Relaxed structures: Al(001) on SrF2(110) (fluorite structure)

The metal film is strained to fit the substrate, and the learned potential PET-MAD placed it. DFT then relaxed the substrate's upper half and the film's two nearest planes, with the rest of the film rigid.

The interface (24 Al, 20 F and 10 Sr atoms), relaxed in r2SCAN+rVV10:
54
Lattice="0 5.7633 0 -8.1506 0 0 0 0 28.5622" pbc="T T F"
F -6.112 1.361 5.502
F -2.037 1.361 5.502
F -6.113 4.409 5.5
F -2.037 4.409 5.5
Sr -4.076 0.003 5.627
Sr -0.001 0.003 5.627
F -4.076 1.444 7.546
F -0.001 1.444 7.546
Sr -6.116 2.885 7.473
Sr -2.04 2.885 7.473
F -4.076 4.322 7.543
F -0.001 4.322 7.543
Sr -4.075 0 9.581
Sr 0 0 9.581
F -6.113 1.441 9.581
F -2.038 1.441 9.581
F -6.113 4.322 9.581
F -2.038 4.322 9.581
Sr -6.117 2.936 11.581
F -4.042 4.282 11.574
F -0.041 4.28 11.573
F -8.017 1.388 11.712
F -4.217 1.389 11.714
Sr -2.041 2.821 11.658
F -6.118 4.479 13.441
F -2.043 1.251 13.485
F -2.045 4.27 13.593
Sr -4.006 5.644 13.635
Sr -0.083 5.641 13.633
F -6.143 1.342 14.535
Al -6.161 1.496 16.338
Al -3.466 1.409 16.942
Al -0.712 1.41 16.935
Al -6.178 4.331 16.903
Al -3.468 4.293 16.941
Al -0.736 4.294 16.937
Al -7.52 2.846 18.896
Al -4.832 2.843 18.891
Al -2.1 2.856 18.922
Al -2.1 5.738 18.932
Al -7.522 5.758 18.908
Al -4.83 5.758 18.905
Al -6.177 1.418 21.011
Al -3.461 1.418 21.011
Al -0.744 1.418 21.011
Al -6.177 4.299 21.011
Al -3.461 4.299 21.011
Al -0.744 4.299 21.011
Al -7.536 2.858 23.006
Al -4.819 2.858 23.006
Al -2.102 2.858 23.006
Al -7.536 5.74 23.006
Al -4.819 5.74 23.006
Al -2.102 5.74 23.006

The substrate's slab alone (20 F and 10 Sr atoms), relaxed in r2SCAN+rVV10:
30
Lattice="0 5.7633 0 -8.1506 0 0 0 0 28.5622" pbc="T T F"
F -6.112 1.361 5.502
F -2.037 1.361 5.502
F -6.113 4.409 5.5
F -2.037 4.409 5.5
Sr -4.076 0.003 5.627
Sr -0.001 0.003 5.627
F -4.076 1.444 7.546
F -0.001 1.444 7.546
Sr -6.116 2.885 7.473
Sr -2.04 2.885 7.473
F -4.076 4.322 7.543
F -0.001 4.322 7.543
Sr -4.075 0 9.581
Sr 0 0 9.581
F -6.113 1.441 9.581
F -2.038 1.441 9.581
F -6.113 4.322 9.581
F -2.038 4.322 9.581
F -4.074 1.444 11.617
F 0.001 1.444 11.617
F -4.075 4.322 11.615
F 0 4.322 11.615
Sr -6.113 2.882 11.688
Sr -2.038 2.882 11.688
Sr -4.077 5.761 13.537
Sr -0.002 5.761 13.537
F -6.112 1.353 13.654
F -2.037 1.353 13.654
F -6.113 4.403 13.659
F -2.037 4.403 13.659

The strained film alone (24 Al atoms), relaxed in r2SCAN+rVV10:
24
Lattice="0 5.7633 0 -8.1506 0 0 0 0 28.5622" pbc="T T F"
Al -6.635 2.422 15.65
Al -3.918 2.422 15.65
Al -1.201 2.422 15.65
Al -6.635 5.304 15.65
Al -3.918 5.304 15.65
Al -1.201 5.304 15.65
Al -7.993 0.982 17.674
Al -5.276 0.982 17.674
Al -2.559 0.982 17.674
Al -7.993 3.864 17.674
Al -5.276 3.864 17.674
Al -2.559 3.864 17.674
Al -6.633 2.424 19.775
Al -3.917 2.424 19.775
Al -1.2 2.424 19.775
Al -6.633 5.306 19.775
Al -3.917 5.306 19.775
Al -1.2 5.306 19.775
Al -7.992 0.983 21.769
Al -5.275 0.983 21.769
Al -2.558 0.983 21.769
Al -7.992 3.865 21.769
Al -5.275 3.865 21.769
Al -2.558 3.865 21.769
